Relaxed structures from a DFT study of the MnP-type NiSi(010) / 7 B atoms per nm² / MnP-type NiSi(010) junction

They can include metastable forms and reference structures, such as a clean host or a free molecule. Learned potentials proposed many of the starting structures, and made any amorphous part.

The stack (B4Ni59Si59), relaxed in r2SCAN under constraints:
122
Lattice="7.5596 0 0 0.6488 7.5317 0 0 0 37" pbc="T T F"
Si 1.579 0.156 6.5
Si 6.043 0.783 6.5
Ni 2.607 2.285 6.5
Ni 0.378 3.708 6.5
Si 5.683 3.921 6.5
Si 2.587 4.549 6.5
Ni 6.711 6.051 6.5
Ni 4.482 7.474 6.5
Ni 0 0 8.172
Si 4.123 1.502 8.172
Si 1.027 2.13 8.172
Ni 6.333 2.343 8.172
Ni 4.104 3.766 8.172
Si 0.668 5.268 8.172
Si 5.132 5.895 8.172
Ni 2.878 6.109 8.172
Si 1.579 0.156 9.844
Si 6.043 0.783 9.844
Ni 2.607 2.285 9.844
Ni 0.378 3.708 9.844
Si 5.683 3.921 9.844
Si 2.587 4.549 9.844
Ni 6.711 6.051 9.844
Ni 4.482 7.474 9.844
Ni 7.555 0.002 11.514
Si 4.126 1.505 11.507
Si 1.028 2.129 11.51
Ni 6.33 2.35 11.517
Ni 4.105 3.771 11.513
Si 0.667 5.271 11.51
Si 5.134 5.897 11.515
Ni 2.876 6.11 11.515
Si 1.578 0.152 13.174
Si 6.03 0.783 13.178
Ni 2.612 2.279 13.173
Ni 0.378 3.708 13.176
Si 5.686 3.94 13.183
Si 2.587 4.544 13.177
Ni 6.707 6.053 13.196
Ni 4.487 7.479 13.181
Si 0.994 2.095 14.808
Ni 6.337 2.339 14.849
Ni 4.115 3.778 14.841
Ni 2.879 6.128 14.836
Ni 8.187 7.512 14.844
Si 4.136 1.496 14.881
Si 0.673 5.262 14.854
Si 5.117 5.952 14.898
Ni 2.55 2.239 16.385
Si 1.604 0.145 16.502
Ni 0.418 3.725 16.537
Si 5.741 3.914 16.465
Si 2.6 4.515 16.472
Ni 6.712 6.047 16.536
Si 6.08 0.797 16.575
Ni 3.904 0.082 16.712
B 4.491 1.537 18.237
Si 1.219 2.137 18.237
Ni 6.546 2.278 18.237
B 3.299 2.8 18.238
B 4.917 3.297 18.238
B 3.739 4.457 18.236
Si 0.651 5.265 18.238
Si 5.195 6 18.237
Ni 2.859 6.178 18.238
Ni 0.721 7.529 18.237
Ni 3.904 0.082 19.763
Si 6.08 0.797 19.899
Ni 0.418 3.724 19.937
Ni 6.711 6.047 19.939
Si 1.604 0.144 19.973
Si 5.741 3.914 20.011
Si 2.6 4.513 20.002
Ni 2.549 2.238 20.091
Si 4.135 1.495 21.594
Ni 6.336 2.338 21.626
Ni 4.114 3.777 21.634
Si 0.672 5.261 21.621
Si 5.116 5.951 21.577
Ni 2.878 6.126 21.638
Ni 8.186 7.511 21.63
Si 0.993 2.094 21.667
Si 1.577 0.15 23.301
Si 6.029 0.782 23.297
Ni 2.611 2.278 23.302
Ni 0.377 3.706 23.299
Si 5.685 3.939 23.293
Si 2.585 4.543 23.298
Ni 6.706 6.052 23.279
Ni 4.485 7.477 23.293
Ni 7.553 0 24.96
Si 4.125 1.503 24.968
Si 1.026 2.128 24.965
Ni 6.329 2.348 24.959
Ni 4.104 3.769 24.962
Si 0.666 5.269 24.965
Si 5.133 5.896 24.96
Ni 2.875 6.108 24.961
Si 1.578 0.154 26.631
Si 6.041 0.781 26.631
Ni 2.605 2.283 26.631
Ni 0.376 3.706 26.631
Si 5.682 3.92 26.631
Si 2.586 4.547 26.631
Ni 6.709 6.049 26.631
Ni 4.48 7.472 26.631
Si 4.122 1.5 28.303
Si 1.026 2.128 28.303
Ni 6.332 2.341 28.303
Ni 4.103 3.764 28.303
Si 0.667 5.266 28.303
Si 5.13 5.894 28.303
Ni 2.876 6.107 28.303
Ni 8.207 7.53 28.303
Si 1.578 0.154 29.975
Si 6.041 0.781 29.975
Ni 2.605 2.283 29.975
Ni 0.376 3.706 29.975
Si 5.682 3.92 29.975
Si 2.586 4.547 29.975
Ni 6.709 6.049 29.975
Ni 4.48 7.472 29.975

The stack (B4Ni55Si55), relaxed in r2SCAN under constraints:
114
Lattice="7.5596 0 0 0.6488 7.5317 0 0 0 37" pbc="T T F"
Si 1.579 0.156 6.5
Si 6.043 0.783 6.5
Ni 2.607 2.285 6.5
Ni 0.378 3.708 6.5
Si 5.683 3.921 6.5
Si 2.587 4.549 6.5
Ni 6.711 6.051 6.5
Ni 4.482 7.474 6.5
Ni 0 0 8.172
Si 4.123 1.502 8.172
Si 1.027 2.13 8.172
Ni 6.333 2.343 8.172
Ni 4.104 3.766 8.172
Si 0.668 5.268 8.172
Si 5.132 5.895 8.172
Ni 2.878 6.109 8.172
Si 1.579 0.156 9.844
Si 6.043 0.783 9.844
Ni 2.607 2.285 9.844
Ni 0.378 3.708 9.844
Si 5.683 3.921 9.844
Si 2.587 4.549 9.844
Ni 6.711 6.051 9.844
Ni 4.482 7.474 9.844
Ni 7.558 0.003 11.514
Si 4.12 1.502 11.502
Si 1.023 2.129 11.503
Ni 6.325 2.351 11.515
Ni 4.106 3.772 11.518
Si 0.685 5.27 11.507
Si 5.129 5.885 11.503
Ni 2.876 6.107 11.532
Si 6 0.749 13.141
Si 1.575 0.165 13.187
Ni 2.626 2.283 13.164
Ni 0.392 3.716 13.167
Si 5.678 3.939 13.214
Si 2.636 4.527 13.228
Ni 6.707 6.053 13.176
Ni 4.462 7.451 13.172
Ni 6.284 2.291 14.711
Si 4.118 1.528 14.828
Si 0.995 2.143 14.798
Si 0.667 5.326 14.79
Ni 0.021 0.038 14.866
Si 5.15 5.929 14.902
Ni 2.875 6.108 14.863
Ni 4.251 3.824 15.04
Ni 3.837 0.014 16.561
Si 1.577 0.138 16.564
Si 6.067 0.972 16.564
Ni 2.676 2.259 16.563
B 6.907 2.987 16.564
B 1.036 3.282 16.561
B 5.751 4.283 16.566
Si 2.698 4.601 16.564
B 7.542 4.556 16.564
Ni 6.665 6.267 16.563
Ni 4.25 3.824 18.09
Si 5.15 5.931 18.225
Ni 0.021 0.038 18.264
Si 4.115 1.527 18.299
Si 0.995 2.144 18.327
Si 0.665 5.324 18.338
Ni 2.874 6.109 18.265
Ni 6.283 2.289 18.417
Si 1.574 0.159 19.947
Si 5.678 3.933 19.92
Si 2.641 4.528 19.904
Si 6.004 0.751 19.993
Ni 2.624 2.283 19.965
Ni 0.391 3.715 19.959
Ni 6.705 6.053 19.952
Ni 4.461 7.452 19.956
Si 4.119 1.499 21.627
Si 1.021 2.128 21.624
Ni 6.326 2.348 21.629
Ni 4.109 3.768 21.62
Si 0.687 5.266 21.619
Si 5.129 5.881 21.623
Ni 2.879 6.103 21.606
Ni 0.648 7.53 21.624
Si 1.58 0.151 23.292
Si 6.041 0.78 23.291
Ni 2.605 2.281 23.286
Ni 0.381 3.705 23.29
Si 5.685 3.921 23.296
Si 2.588 4.549 23.286
Ni 6.715 6.045 23.285
Ni 4.482 7.465 23.288
Si 4.122 1.499 24.958
Si 1.026 2.127 24.958
Ni 6.332 2.34 24.958
Ni 4.103 3.763 24.958
Si 0.666 5.265 24.958
Si 5.13 5.893 24.958
Ni 2.876 6.106 24.958
Ni 8.207 7.529 24.958
Si 1.578 0.153 26.63
Si 6.041 0.78 26.63
Ni 2.605 2.282 26.63
Ni 0.376 3.705 26.63
Si 5.682 3.918 26.63
Si 2.586 4.546 26.63
Ni 6.709 6.048 26.63
Ni 4.48 7.471 26.63
Si 4.122 1.499 28.302
Si 1.026 2.127 28.302
Ni 6.332 2.34 28.302
Ni 4.103 3.763 28.302
Si 0.666 5.265 28.302
Si 5.13 5.893 28.302
Ni 2.876 6.106 28.302
Ni 8.207 7.529 28.302

The stack (B4Ni59Si59), relaxed in r2SCAN under constraints:
122
Lattice="7.5596 0 0 0.6488 7.5317 0 0 0 37" pbc="T T F"
Si 1.579 0.156 6.5
Si 6.043 0.783 6.5
Ni 2.607 2.285 6.5
Ni 0.378 3.708 6.5
Si 5.683 3.921 6.5
Si 2.587 4.549 6.5
Ni 6.711 6.051 6.5
Ni 4.482 7.474 6.5
Ni 0 0 8.172
Si 4.123 1.502 8.172
Si 1.027 2.13 8.172
Ni 6.333 2.343 8.172
Ni 4.104 3.766 8.172
Si 0.668 5.268 8.172
Si 5.132 5.895 8.172
Ni 2.878 6.109 8.172
Si 1.579 0.156 9.844
Si 6.043 0.783 9.844
Ni 2.607 2.285 9.844
Ni 0.378 3.708 9.844
Si 5.683 3.921 9.844
Si 2.587 4.549 9.844
Ni 6.711 6.051 9.844
Ni 4.482 7.474 9.844
Ni 7.556 0.002 11.514
Si 4.125 1.503 11.513
Si 1.027 2.128 11.511
Ni 6.33 2.352 11.514
Ni 4.104 3.77 11.516
Si 0.668 5.271 11.506
Si 5.135 5.899 11.513
Ni 2.877 6.109 11.516
Si 1.586 0.147 13.176
Si 6.031 0.804 13.187
Ni 2.609 2.271 13.183
Ni 0.372 3.705 13.172
Si 5.69 3.943 13.181
Si 2.589 4.529 13.171
Ni 6.711 6.061 13.182
Ni 4.494 7.478 13.195
Si 0.953 2.088 14.789
Ni 4.139 3.783 14.842
Si 0.678 5.239 14.846
Ni 2.891 6.091 14.83
Ni 8.19 7.507 14.815
Si 4.133 1.489 14.894
Ni 6.3 2.369 14.893
Si 5.151 5.973 14.9
Ni 2.502 2.213 16.351
Si 1.593 0.069 16.493
Si 2.603 4.494 16.459
Ni 6.807 6.09 16.497
Si 6.15 0.819 16.587
Ni 0.388 3.696 16.583
Si 5.685 4.006 16.568
Ni 3.918 0.151 16.837
B 4.143 4.379 17.926
B 3.277 1.73 18.196
Si 1.209 2.062 18.235
Si 0.732 5.211 18.241
Ni 2.953 6.005 18.235
Si 5.342 5.987 18.22
B 4.85 1.287 18.329
Ni 6.52 2.297 18.33
Ni 0.795 7.463 18.261
B 4.438 2.966 18.716
Ni 3.954 0 19.756
Ni 0.529 3.622 19.916
Si 2.718 4.459 19.932
Si 1.67 0.068 19.961
Si 6.193 0.683 19.98
Si 5.847 3.818 20.046
Ni 6.835 5.936 19.958
Ni 2.696 2.207 20.076
Si 4.245 1.39 21.631
Ni 4.221 3.682 21.638
Si 0.786 5.149 21.638
Si 5.242 5.848 21.594
Ni 3.001 6.021 21.594
Si 1.117 2.013 21.672
Ni 6.455 2.235 21.68
Ni 0.758 7.41 21.66
Si 1.705 0.049 23.308
Si 6.146 0.67 23.325
Ni 2.73 2.183 23.31
Ni 0.494 3.607 23.323
Si 5.796 3.839 23.303
Si 2.702 4.453 23.298
Ni 6.824 5.944 23.302
Ni 4.602 7.365 23.304
Si 4.237 1.401 24.982
Si 1.145 2.023 24.979
Ni 6.444 2.246 24.97
Ni 4.216 3.668 24.972
Si 0.789 5.168 24.983
Si 5.247 5.79 24.979
Ni 2.992 6.009 24.972
Ni 0.763 7.429 24.972
Si 1.694 0.051 26.645
Si 6.158 0.679 26.645
Ni 2.721 2.181 26.645
Ni 0.492 3.604 26.645
Si 5.798 3.817 26.645
Si 2.702 4.445 26.645
Ni 6.826 5.947 26.645
Ni 4.596 7.37 26.645
Si 4.238 1.398 28.317
Si 1.142 2.025 28.317
Ni 6.448 2.239 28.317
Ni 4.219 3.662 28.317
Si 0.783 5.164 28.317
Si 5.246 5.791 28.317
Ni 2.993 6.005 28.317
Ni 0.764 7.427 28.317
Si 1.694 0.051 29.989
Si 6.158 0.679 29.989
Ni 2.721 2.181 29.989
Ni 0.492 3.604 29.989
Si 5.798 3.817 29.989
Si 2.702 4.445 29.989
Ni 6.826 5.947 29.989
Ni 4.596 7.37 29.989

The stack (B4Ni59Si59), relaxed in r2SCAN under constraints:
122
Lattice="7.5596 0 0 0.6488 7.5317 0 0 0 37" pbc="T T F"
Si 1.579 0.156 6.5
Si 6.043 0.783 6.5
Ni 2.607 2.285 6.5
Ni 0.378 3.708 6.5
Si 5.683 3.921 6.5
Si 2.587 4.549 6.5
Ni 6.711 6.051 6.5
Ni 4.482 7.474 6.5
Ni 0 0 8.172
Si 4.123 1.502 8.172
Si 1.027 2.13 8.172
Ni 6.333 2.343 8.172
Ni 4.104 3.766 8.172
Si 0.668 5.268 8.172
Si 5.132 5.895 8.172
Ni 2.878 6.109 8.172
Si 1.579 0.156 9.844
Si 6.043 0.783 9.844
Ni 2.607 2.285 9.844
Ni 0.378 3.708 9.844
Si 5.683 3.921 9.844
Si 2.587 4.549 9.844
Ni 6.711 6.051 9.844
Ni 4.482 7.474 9.844
Ni 7.558 0.001 11.519
Si 4.124 1.504 11.505
Si 1.027 2.127 11.509
Ni 6.33 2.348 11.52
Ni 4.101 3.77 11.514
Si 0.674 5.269 11.508
Si 5.131 5.894 11.511
Ni 2.876 6.111 11.517
Si 1.587 0.143 13.185
Si 6.023 0.78 13.174
Ni 2.612 2.283 13.169
Ni 0.374 3.712 13.174
Si 5.678 3.937 13.179
Si 2.592 4.554 13.194
Ni 6.712 6.048 13.186
Ni 4.484 7.472 13.183
Si 0.988 2.11 14.799
Ni 6.317 2.341 14.839
Ni 8.189 7.519 14.825
Si 4.111 1.49 14.879
Ni 4.107 3.78 14.853
Si 0.692 5.259 14.859
Si 5.139 5.95 14.881
Ni 2.889 6.104 14.892
Ni 2.508 2.276 16.422
Si 5.754 3.964 16.427
Si 1.562 0.161 16.498
Si 6.053 0.798 16.537
Ni 0.409 3.726 16.533
Ni 6.738 6.064 16.532
Si 2.661 4.504 16.623
Ni 4.525 7.529 16.695
B 3.066 1.222 18.206
B 4.657 1.611 18.204
Si 1.09 2.122 18.205
Ni 6.468 2.319 18.205
B 3.404 2.904 18.206
B 4.902 3.601 18.206
Si 0.702 5.283 18.205
Si 5.136 5.732 18.205
Ni 2.883 6.185 18.205
Ni 0.657 7.531 18.205
Ni 4.525 7.528 19.716
Si 2.661 4.503 19.787
Si 1.562 0.16 19.913
Si 6.053 0.797 19.874
Ni 0.409 3.726 19.877
Ni 6.737 6.064 19.879
Ni 2.508 2.275 19.989
Si 5.754 3.964 19.984
Si 4.11 1.489 21.532
Si 5.139 5.949 21.53
Ni 2.889 6.102 21.519
Si 0.988 2.109 21.612
Ni 6.317 2.34 21.571
Ni 4.107 3.779 21.557
Si 0.691 5.258 21.552
Ni 8.188 7.518 21.585
Si 1.586 0.142 23.226
Si 6.022 0.779 23.237
Ni 2.611 2.282 23.242
Ni 0.373 3.711 23.237
Si 5.677 3.936 23.232
Si 2.592 4.553 23.217
Ni 6.711 6.047 23.225
Ni 4.483 7.471 23.228
Ni 7.557 0 24.891
Si 4.124 1.503 24.906
Si 1.027 2.126 24.902
Ni 6.329 2.347 24.892
Ni 4.1 3.769 24.897
Si 0.673 5.268 24.903
Si 5.13 5.893 24.9
Ni 2.876 6.11 24.894
Si 1.578 0.154 26.567
Si 6.042 0.782 26.567
Ni 2.606 2.284 26.567
Ni 0.376 3.707 26.567
Si 5.682 3.92 26.567
Si 2.586 4.548 26.567
Ni 6.71 6.05 26.567
Ni 4.481 7.473 26.567
Si 4.122 1.501 28.239
Si 1.026 2.128 28.239
Ni 6.332 2.342 28.239
Ni 4.103 3.765 28.239
Si 0.667 5.267 28.239
Si 5.131 5.894 28.239
Ni 2.877 6.108 28.239
Ni 8.207 7.53 28.239
Si 1.578 0.154 29.911
Si 6.042 0.782 29.911
Ni 2.606 2.284 29.911
Ni 0.376 3.707 29.911
Si 5.682 3.92 29.911
Si 2.586 4.548 29.911
Ni 6.71 6.05 29.911
Ni 4.481 7.473 29.911

The stack (B4Ni55Si55), relaxed in r2SCAN under constraints:
114
Lattice="7.5596 0 0 0.6488 7.5317 0 0 0 37" pbc="T T F"
Si 1.579 0.156 6.5
Si 6.043 0.783 6.5
Ni 2.607 2.285 6.5
Ni 0.378 3.708 6.5
Si 5.683 3.921 6.5
Si 2.587 4.549 6.5
Ni 6.711 6.051 6.5
Ni 4.482 7.474 6.5
Ni 0 0 8.172
Si 4.123 1.502 8.172
Si 1.027 2.13 8.172
Ni 6.333 2.343 8.172
Ni 4.104 3.766 8.172
Si 0.668 5.268 8.172
Si 5.132 5.895 8.172
Ni 2.878 6.109 8.172
Si 1.579 0.156 9.844
Si 6.043 0.783 9.844
Ni 2.607 2.285 9.844
Ni 0.378 3.708 9.844
Si 5.683 3.921 9.844
Si 2.587 4.549 9.844
Ni 6.711 6.051 9.844
Ni 4.482 7.474 9.844
Si 4.111 1.51 11.51
Si 1.035 2.135 11.519
Ni 6.331 2.351 11.509
Ni 4.099 3.769 11.521
Si 0.68 5.263 11.504
Si 5.126 5.879 11.499
Ni 2.873 6.112 11.526
Ni 0.651 7.529 11.513
Si 6.016 0.743 13.132
Si 1.574 0.184 13.192
Ni 2.604 2.295 13.219
Ni 0.393 3.708 13.18
Si 5.671 3.913 13.212
Si 2.637 4.548 13.212
Ni 6.708 6.033 13.166
Ni 4.47 7.453 13.153
Si 4.13 1.485 14.825
Ni 6.321 2.245 14.75
Si 0.718 5.334 14.754
Ni 0.022 0.028 14.862
Si 0.994 2.199 14.943
Si 5.148 5.901 14.864
Ni 2.894 6.133 14.858
Ni 4.163 3.804 15.025
Si 1.599 0.186 16.533
Si 6.043 0.845 16.532
Ni 2.681 2.282 16.532
B 5.316 2.893 16.531
B 7.017 3.089 16.532
B 5.833 4.446 16.533
B 7.844 4.515 16.532
Si 2.425 4.565 16.532
Ni 6.7 6.186 16.531
Ni 4.483 7.481 16.529
Ni 4.163 3.804 18.041
Si 0.991 2.204 18.117
Ni 0.022 0.029 18.204
Si 4.127 1.483 18.239
Si 5.148 5.904 18.2
Ni 2.895 6.134 18.205
Ni 6.318 2.244 18.315
Si 0.718 5.333 18.311
Ni 2.602 2.295 19.847
Si 1.574 0.177 19.879
Si 6.02 0.744 19.938
Ni 0.392 3.707 19.884
Si 5.671 3.908 19.858
Si 2.643 4.55 19.856
Ni 6.708 6.033 19.899
Ni 4.469 7.452 19.911
Si 1.032 2.132 21.543
Si 4.113 1.508 21.553
Ni 6.332 2.347 21.569
Ni 4.104 3.765 21.555
Si 0.684 5.258 21.559
Si 5.126 5.874 21.563
Ni 2.875 6.108 21.551
Ni 0.653 7.525 21.562
Si 1.581 0.158 23.23
Si 6.04 0.781 23.227
Ni 2.608 2.281 23.219
Ni 0.382 3.7 23.224
Si 5.686 3.92 23.233
Si 2.586 4.546 23.225
Ni 6.714 6.045 23.217
Ni 4.483 7.469 23.219
Si 4.124 1.499 24.893
Si 1.028 2.127 24.893
Ni 6.333 2.34 24.893
Ni 4.104 3.763 24.893
Si 0.668 5.265 24.893
Si 5.132 5.893 24.893
Ni 2.878 6.106 24.893
Ni 0.649 7.529 24.893
Si 1.579 0.153 26.565
Si 6.043 0.78 26.565
Ni 2.607 2.282 26.565
Ni 0.378 3.705 26.565
Si 5.683 3.919 26.565
Si 2.588 4.546 26.565
Ni 6.711 6.048 26.565
Ni 4.482 7.471 26.565
Si 4.124 1.499 28.237
Si 1.028 2.127 28.237
Ni 6.333 2.34 28.237
Ni 4.104 3.763 28.237
Si 0.668 5.265 28.237
Si 5.132 5.893 28.237
Ni 2.878 6.106 28.237
Ni 0.649 7.529 28.237

The stack (B4Ni59Si59), relaxed in r2SCAN under constraints:
122
Lattice="7.5596 0 0 0.6488 7.5317 0 0 0 37" pbc="T T F"
Si 1.579 0.156 6.5
Si 6.043 0.783 6.5
Ni 2.607 2.285 6.5
Ni 0.378 3.708 6.5
Si 5.683 3.921 6.5
Si 2.587 4.549 6.5
Ni 6.711 6.051 6.5
Ni 4.482 7.474 6.5
Ni 0 0 8.172
Si 4.123 1.502 8.172
Si 1.027 2.13 8.172
Ni 6.333 2.343 8.172
Ni 4.104 3.766 8.172
Si 0.668 5.268 8.172
Si 5.132 5.895 8.172
Ni 2.878 6.109 8.172
Si 1.579 0.156 9.844
Si 6.043 0.783 9.844
Ni 2.607 2.285 9.844
Ni 0.378 3.708 9.844
Si 5.683 3.921 9.844
Si 2.587 4.549 9.844
Ni 6.711 6.051 9.844
Ni 4.482 7.474 9.844
Si 4.12 1.509 11.504
Si 1.026 2.124 11.509
Ni 6.328 2.351 11.525
Ni 4.1 3.772 11.518
Si 0.678 5.265 11.51
Si 5.13 5.89 11.503
Ni 2.876 6.11 11.519
Ni 8.207 7.528 11.512
Si 1.574 0.147 13.188
Si 6.037 0.762 13.155
Ni 2.603 2.286 13.18
Ni 0.388 3.709 13.178
Si 5.68 3.936 13.194
Si 2.594 4.557 13.203
Ni 6.71 6.041 13.174
Ni 4.476 7.468 13.167
Si 4.124 1.507 14.815
Ni 6.362 2.329 14.797
Ni 8.186 7.525 14.843
Si 1.043 2.13 14.865
Ni 4.098 3.777 14.877
Si 0.676 5.263 14.857
Si 5.125 5.939 14.857
Ni 2.873 6.108 14.918
Si 5.812 3.974 16.365
Si 1.492 0.179 16.539
Si 5.994 0.81 16.51
Ni 2.633 2.267 16.53
Ni 6.698 6.07 16.536
Ni 4.445 7.524 16.548
Ni 0.457 3.74 16.605
Si 2.655 4.57 16.655
B 4.285 3.284 17.511
B 4.336 1.589 17.838
Ni 7.437 0.061 18.228
Ni 6.213 2.396 18.169
Si 0.592 5.366 18.249
B 2.805 1.031 18.264
Si 0.952 2.157 18.273
Si 5.188 6.113 18.275
Ni 2.831 6.293 18.276
B 3.908 4.532 18.542
Ni 3.77 0.156 19.853
Si 5.938 0.943 19.9
Ni 7.778 3.835 19.877
Si 5.487 4.112 19.879
Si 1.424 0.221 19.985
Si 2.444 4.639 20.011
Ni 6.615 6.214 19.999
Ni 2.383 2.345 20.072
Si 3.976 1.63 21.619
Ni 6.157 2.502 21.577
Ni 3.973 3.906 21.64
Si 0.507 5.382 21.633
Si 4.971 6.078 21.607
Ni 7.382 0.13 21.656
Si 0.827 2.244 21.653
Ni 2.714 6.222 21.652
Ni 3.679 0.08 23.305
Si 1.423 0.289 23.303
Si 5.876 0.94 23.289
Ni 2.445 2.414 23.299
Ni 7.775 3.84 23.3
Si 5.532 4.067 23.299
Si 2.422 4.672 23.312
Ni 6.544 6.194 23.302
Ni 7.394 0.139 24.963
Si 3.965 1.641 24.974
Si 0.865 2.264 24.972
Ni 6.17 2.486 24.968
Ni 3.942 3.905 24.962
Si 0.504 5.406 24.973
Si 4.971 6.031 24.973
Ni 2.714 6.246 24.971
Ni 3.67 0.078 26.639
Si 1.417 0.291 26.639
Si 5.88 0.919 26.639
Ni 2.444 2.421 26.639
Ni 7.774 3.844 26.639
Si 5.521 4.057 26.639
Si 2.425 4.684 26.639
Ni 6.548 6.187 26.639
Ni 7.397 0.136 28.311
Si 3.961 1.638 28.311
Si 0.865 2.265 28.311
Ni 6.171 2.479 28.311
Ni 3.942 3.901 28.311
Si 0.505 5.404 28.311
Si 4.969 6.031 28.311
Ni 2.715 6.244 28.311
Ni 3.67 0.078 29.983
Si 1.417 0.291 29.983
Si 5.88 0.919 29.983
Ni 2.444 2.421 29.983
Ni 7.774 3.844 29.983
Si 5.521 4.057 29.983
Si 2.425 4.684 29.983
Ni 6.548 6.187 29.983

The stack (B4Ni55Si55), relaxed in r2SCAN under constraints:
114
Lattice="7.5596 0 0 0.6488 7.5317 0 0 0 37" pbc="T T F"
Si 1.579 0.156 6.5
Si 6.043 0.783 6.5
Ni 2.607 2.285 6.5
Ni 0.378 3.708 6.5
Si 5.683 3.921 6.5
Si 2.587 4.549 6.5
Ni 6.711 6.051 6.5
Ni 4.482 7.474 6.5
Ni 0 0 8.172
Si 4.123 1.502 8.172
Si 1.027 2.13 8.172
Ni 6.333 2.343 8.172
Ni 4.104 3.766 8.172
Si 0.668 5.268 8.172
Si 5.132 5.895 8.172
Ni 2.878 6.109 8.172
Si 1.579 0.156 9.844
Si 6.043 0.783 9.844
Ni 2.607 2.285 9.844
Ni 0.378 3.708 9.844
Si 5.683 3.921 9.844
Si 2.587 4.549 9.844
Ni 6.711 6.051 9.844
Ni 4.482 7.474 9.844
Ni 0.002 0.011 11.516
Si 4.115 1.499 11.516
Si 1.038 2.139 11.527
Ni 6.334 2.343 11.517
Ni 4.096 3.763 11.51
Si 0.678 5.262 11.52
Si 5.111 5.895 11.484
Ni 2.866 6.112 11.519
Ni 6.7 6.079 13.126
Si 1.576 0.17 13.192
Si 6.043 0.798 13.197
Ni 2.606 2.279 13.249
Ni 0.391 3.695 13.206
Si 5.691 3.925 13.15
Si 2.623 4.536 13.191
Ni 4.475 7.453 13.173
Si 0.731 5.389 14.693
Si 5.154 5.843 14.838
Ni 0.042 0.075 14.936
Si 4.141 1.415 14.867
Ni 6.32 2.371 14.859
Ni 4.151 3.726 14.879
Ni 2.895 6.093 14.865
Si 1.054 2.194 14.985
B 7.471 3.93 15.846
B 5.786 4.127 16.174
Ni 6.755 5.928 16.495
Si 1.673 0.069 16.578
Si 6.068 0.705 16.602
Ni 2.786 2.222 16.605
B 5.106 2.644 16.59
Si 2.809 4.586 16.603
Ni 4.534 7.347 16.554
B 1.122 3.447 16.876
Ni 4.318 3.686 18.174
Si 0.845 5.055 18.211
Si 5.285 5.779 18.227
Ni 0.765 7.36 18.207
Si 4.179 1.343 18.313
Si 1.109 1.976 18.34
Ni 3.035 5.998 18.326
Ni 6.378 2.113 18.402
Si 5.8 3.762 19.946
Si 2.76 4.372 19.935
Ni 6.856 5.86 19.907
Si 6.142 0.572 19.982
Ni 2.708 2.112 19.982
Ni 0.508 3.564 19.969
Ni 4.599 7.285 19.982
Si 2.332 7.515 19.961
Si 4.246 1.332 21.632
Si 1.138 1.953 21.64
Ni 6.449 2.17 21.627
Ni 4.232 3.598 21.633
Si 0.803 5.103 21.628
Si 5.274 5.715 21.617
Ni 3.008 5.93 21.63
Ni 0.769 7.357 21.628
Si 6.164 0.608 23.299
Ni 2.73 2.108 23.299
Ni 0.504 3.532 23.291
Si 5.811 3.75 23.303
Si 2.71 4.376 23.3
Ni 6.84 5.875 23.296
Ni 4.609 7.294 23.292
Si 2.354 7.51 23.301
Si 4.246 1.327 24.967
Si 1.15 1.954 24.967
Ni 6.456 2.167 24.967
Ni 4.227 3.59 24.967
Si 0.791 5.092 24.967
Si 5.255 5.72 24.967
Ni 3.001 5.933 24.967
Ni 0.772 7.356 24.967
Si 6.166 0.607 26.639
Ni 2.73 2.11 26.639
Ni 0.5 3.532 26.639
Si 5.806 3.746 26.639
Si 2.71 4.373 26.639
Ni 6.834 5.875 26.639
Ni 4.605 7.298 26.639
Si 2.351 7.512 26.639
Si 4.246 1.327 28.311
Si 1.15 1.954 28.311
Ni 6.456 2.167 28.311
Ni 4.227 3.59 28.311
Si 0.791 5.092 28.311
Si 5.255 5.72 28.311
Ni 3.001 5.933 28.311
Ni 0.772 7.356 28.311
